Relaxed surfaces of Ni2GeO4 (Imma)

Miller indices refer to the conventional cell with roughly a = 5.8 Å, b = 11.7 Å, c = 8.4 Å. A slab's termination, or an adsorbate's site, needn't be the most stable one. Unless it was free, the lattice is the bulk crystal's, which may come from another functional.

A (120) slab (20 Ge, 40 Ni and 80 O atoms), relaxed in r2SCAN+U:
140
Lattice="8.3338 0 0 0 16.5194 0 0 0 24.1893" pbc="T T F"
Ge 5.585 5.823 7.17
Ge 2.749 14.083 7.17
O 6.244 7.547 7.698
O 2.09 15.806 7.698
O 4.185 2.096 7.926
O 6.325 4.355 7.891
O 4.149 10.355 7.926
O 2.009 12.615 7.891
O 6.016 0.059 8.043
Ni 6.191 2.052 8.022
O 2.071 4.195 7.97
O 0.158 6.157 8.044
Ni 2.097 6.277 8.045
O 4.076 6.269 7.998
O 2.318 8.318 8.043
Ni 2.143 10.312 8.022
O 6.263 12.455 7.97
O 8.176 14.417 8.044
O 4.258 14.529 7.998
Ni 6.237 14.536 8.045
Ni 4.058 0.089 8.066
O 8.142 2.279 8.118
Ni 0.062 4.184 8.06
Ni 4.276 8.349 8.066
O 0.192 10.538 8.118
Ni 8.271 12.444 8.06
Ge 3.193 3.2 8.849
Ge 5.141 11.46 8.849
Ge 7.403 7.134 9.004
Ge 0.931 15.394 9.004
O 0.06 0.039 9.996
Ni 6.263 0.052 10.024
Ni 0.141 2.103 9.994
O 2.227 2.066 9.959
Ni 6.25 4.144 10.04
O 4.176 4.158 9.996
Ni 2.07 8.312 10.024
O 8.274 8.299 9.996
O 6.107 10.326 9.959
Ni 8.193 10.363 9.994
Ni 2.084 12.404 10.04
O 4.158 12.418 9.996
O 6.503 2.109 10.055
O 8.328 4.167 10.086
O 2.116 6.224 10.1
Ni 4.181 6.209 10.055
O 6.282 6.199 10.063
O 4.18 8.256 10.086
O 1.831 10.369 10.055
O 0.006 12.427 10.086
O 2.051 14.459 10.063
Ni 4.153 14.468 10.055
O 6.218 14.484 10.1
O 4.154 16.515 10.086
Ge 0.993 5.252 11.038
Ge 7.341 13.512 11.038
Ge 3.141 1.01 11.104
Ge 5.193 9.27 11.104
O 0.035 2.03 12.049
O 8.299 10.29 12.049
O 2.061 0.016 12.083
O 4.159 2.069 12.086
Ni 6.258 2.098 12.073
O 1.942 4.137 12.097
Ni 4.019 4.132 12.092
O 6.033 4.126 12.089
O 0.021 6.227 12.132
O 4.151 6.193 12.1
Ni 6.257 6.169 12.111
O 2.049 8.254 12.109
O 6.273 8.276 12.083
Ni 8.327 8.251 12.095
O 4.175 10.328 12.086
Ni 2.075 10.358 12.073
O 2.301 12.386 12.089
Ni 4.315 12.392 12.092
O 6.391 12.397 12.097
Ni 2.077 14.428 12.111
O 4.183 14.453 12.1
O 8.313 14.487 12.132
Ni 0.007 16.511 12.095
O 6.285 16.514 12.109
Ge 1.006 3.019 13.145
Ge 3.14 7.255 13.075
Ge 7.328 11.278 13.145
Ge 5.194 15.515 13.075
O 4.201 0.018 14.111
O 2.117 2.041 14.093
Ni 4.187 2.058 14.13
O 6.287 2.073 14.119
Ni 6.241 4.143 14.12
O 8.32 4.075 14.114
O 6.431 6.162 14.126
O 4.133 8.278 14.111
O 2.047 10.332 14.119
Ni 4.147 10.317 14.13
O 6.217 10.301 14.093
O 0.014 12.335 14.114
Ni 2.093 12.403 14.12
O 1.902 14.422 14.126
O 4.162 4.098 14.209
Ni 0.132 6.158 14.246
O 2.234 6.212 14.237
O 0.043 8.224 14.211
Ni 6.236 8.203 14.157
O 4.171 12.358 14.209
Ni 8.202 14.418 14.246
O 6.1 14.471 14.237
Ni 2.098 16.463 14.157
O 8.291 16.483 14.211
Ge 7.411 1.138 15.161
Ge 0.923 9.397 15.161
Ge 3.176 5.076 15.333
Ge 5.158 13.336 15.333
Ni 2.099 1.985 16.143
O 0.158 2.127 16.148
Ni 0.04 4.051 16.119
Ni 6.223 6.207 16.13
Ni 4.066 8.146 16.124
Ni 6.235 10.245 16.143
O 8.176 10.387 16.148
Ni 8.294 12.311 16.119
Ni 2.111 14.467 16.13
Ni 4.268 16.406 16.124
O 4.082 1.992 16.237
O 2.009 4.072 16.187
O 8.144 5.878 16.196
O 6.02 8.207 16.15
O 4.252 10.252 16.237
O 6.325 12.332 16.187
O 0.19 14.138 16.196
O 2.314 16.467 16.15
O 6.398 3.895 16.273
O 4.183 6.141 16.286
O 1.936 12.154 16.273
O 4.151 14.401 16.286
O 6.265 0.713 16.478
O 2.069 8.972 16.478
Ge 5.625 2.417 17.002
Ge 2.708 10.677 17.002

A (001) slab (12 Ge, 24 Ni and 48 O atoms, net moment 2 μB), relaxed in r2SCAN+U with the first 38 atoms held:
84
Lattice="5.8094 0 0 0 11.7428 0 0 0 26.5312" pbc="T T F"
O 0 0.016 11.007
O 2.905 0.016 10.987
O 0 5.856 11.007
O 2.905 5.856 10.987
Ni 1.452 7.375 10.997
Ni 4.357 7.375 10.997
Ni 1.452 10.236 10.997
Ni 4.357 10.236 10.997
O 2.905 2.935 11.157
O 0 8.807 11.207
Ge 2.905 1.386 12.092
Ge 2.905 4.484 12.092
Ni 0 2.937 12.93
Ni 0 0.001 13.081
O 1.447 1.452 13.077
O 4.363 1.452 13.077
O 1.447 4.421 13.076
O 4.363 4.421 13.076
Ni 0 5.873 13.08
O 1.447 7.324 13.084
O 4.363 7.324 13.084
O 1.447 10.292 13.084
O 4.363 10.292 13.084
Ni 0 8.809 13.231
Ge 2.905 7.257 14.069
Ge 2.905 10.356 14.069
O 0 2.936 14.953
O 2.905 8.807 15.004
Ni 1.452 1.504 15.164
Ni 4.357 1.504 15.164
Ni 1.452 4.364 15.164
Ni 4.357 4.364 15.164
O 0 5.887 15.154
O 2.905 5.887 15.174
O 0 11.727 15.154
O 2.905 11.727 15.174
O 0 8.807 15.324
O 2.905 2.936 15.374
O 0 8.826 6.965
Ge 0 7.298 7.887
Ge 0 10.371 7.878
Ni 2.905 8.814 8.837
O 1.489 1.472 8.936
O 4.32 1.472 8.936
O 1.488 4.398 8.936
O 4.321 4.398 8.936
O 1.501 7.312 8.887
O 4.308 7.312 8.887
O 1.513 10.294 8.876
O 4.297 10.294 8.876
Ni 2.905 0.08 8.991
Ni 2.905 5.784 8.99
Ni 2.905 2.933 9.133
Ge 0 1.397 9.868
Ge 0 4.473 9.869
O 0 2.935 10.84
O 2.905 8.806 10.82
Ge 0 7.259 16.239
Ge 0 10.354 16.238
Ni 2.905 8.794 17.07
O 1.462 7.351 17.2
O 4.347 7.351 17.2
O 1.464 10.253 17.203
O 4.346 10.253 17.203
O 1.474 1.447 17.29
O 4.335 1.447 17.29
O 1.47 4.414 17.292
O 4.34 4.414 17.292
Ni 2.905 5.87 17.276
Ni 2.905 11.723 17.294
Ni 2.905 2.928 17.357
Ge 0 1.408 18.317
Ge 0 4.478 18.307
O 0 2.949 19.207
O 2.905 6.183 19.237
Ni 1.438 7.367 19.235
Ni 4.371 7.367 19.235
O 2.905 8.703 19.158
Ni 1.378 10.253 19.239
Ni 4.431 10.253 19.239
O 2.905 11.382 19.214
O 0 5.976 19.273
O 0 11.705 19.303
O 0 8.73 19.544

A (130) slab (16 Ge, 32 Ni and 64 O atoms, net moment 0.1 μB), relaxed in r2SCAN+U with the first 38 atoms held:
112
Lattice="8.3338 0 0 -4.1669 10.5076 0 0 0 26.971" pbc="T T F"
O 2.294 0.769 11.442
Ni 4.318 0.768 11.444
O 6.41 0.769 11.442
Ge 5.155 4.044 11.78
Ni -2.083 9.273 11.815
O 0.004 9.246 11.866
O 4.163 9.237 11.859
O 2.093 7.236 12.241
O -2.094 7.218 12.267
Ni 4.167 7.226 12.255
O -0.003 5.206 12.643
O 4.17 5.216 12.65
Ni 2.083 5.182 12.689
Ge 3.178 10.411 12.727
Ni -0.151 3.177 13.067
O 1.873 3.178 13.065
O 6.09 3.178 13.065
Ni 2.083 1.175 13.439
Ge -0.988 6.452 13.403
O -0.004 1.148 13.489
O 4.171 1.138 13.482
O -2.073 9.627 13.89
Ni 0 9.635 13.878
O 2.074 9.644 13.864
Ge 5.155 2.312 14.35
O -0.003 7.624 14.273
Ni 2.083 7.591 14.313
O 4.17 7.615 14.267
O -1.924 5.587 14.688
O 2.294 5.586 14.688
Ni 4.318 5.585 14.69
Ge -3.179 8.861 15.026
O -0.004 3.547 15.105
Ni 2.083 3.584 15.062
O 4.171 3.557 15.112
Ni 0 1.536 15.501
O 2.073 1.528 15.513
O 6.26 1.546 15.487
O 0.049 1.889 6.941
O 2.191 10.362 7.376
O -2.363 10.269 7.519
Ni 4.103 10.469 7.462
O -0.075 8.441 7.839
O 4.362 8.642 7.808
Ni -2.064 8.459 7.914
Ge 0.766 2.931 8.041
O 2.054 6.322 8.196
O -1.73 6.513 8.266
Ni 0.191 6.534 8.308
Ge 1.025 9.705 8.44
O -0.023 4.444 8.491
O 4.247 4.446 8.654
Ni 6.216 4.535 8.679
O 2.155 2.424 8.956
Ni 4.251 2.478 9.031
O 6.25 2.527 9.073
O 4.199 0.444 9.293
Ni 2.112 0.332 9.422
O -0.003 0.448 9.439
Ge 3.116 5.614 9.379
O 1.927 8.874 9.817
Ni 4.027 8.857 9.772
O -2.275 8.852 9.889
Ge 7.297 1.665 10.168
O 4.141 6.838 10.21
Ni -2.101 6.866 10.241
O 0.004 6.817 10.281
Ni 0.043 4.826 10.639
O 2.09 4.793 10.635
O 6.296 4.83 10.687
O 0.016 2.823 11.006
O 4.183 2.781 11.031
Ni 2.107 2.778 11.069
Ge 1.019 8.024 11.09
O 0.007 10.025 15.91
Ni 2.079 10.002 15.923
O 4.153 10.039 15.893
Ge -0.98 4.734 15.956
O -2.251 8.025 16.335
Ni -0.156 8.008 16.328
O 1.867 8.017 16.316
Ge 3.174 0.771 16.647
O -0.012 6.003 16.688
Ni 2.073 5.982 16.692
O 4.161 5.978 16.722
O 2.041 3.958 17.074
Ni 4.123 3.977 17.119
O 6.219 3.956 17.052
O 4.19 1.94 17.478
Ni 6.29 1.957 17.504
O 0.066 1.868 17.622
Ge 5.149 7.119 17.642
Ni -3.938 10.31 17.88
O 2.385 10.344 18.015
O -1.906 10.442 17.962
Ge 0.975 3.243 18.337
Ni 2.206 8.29 18.27
O 4.196 8.379 18.404
O 0.119 8.371 18.463
Ni -0.042 6.319 18.674
O -2.049 6.383 18.736
O 1.993 6.285 18.758
O -0.16 4.387 19.041
O 4.221 4.38 19.117
Ni 6.216 4.36 19.056
Ge -0.964 9.542 19.29
Ni 3.973 2.386 19.455
O 5.987 2.366 19.475
Ni 5.991 0.52 19.684
O 2.09 3.014 19.673
O 4.137 0.354 20.013
Ge 2.771 5.09 20.034
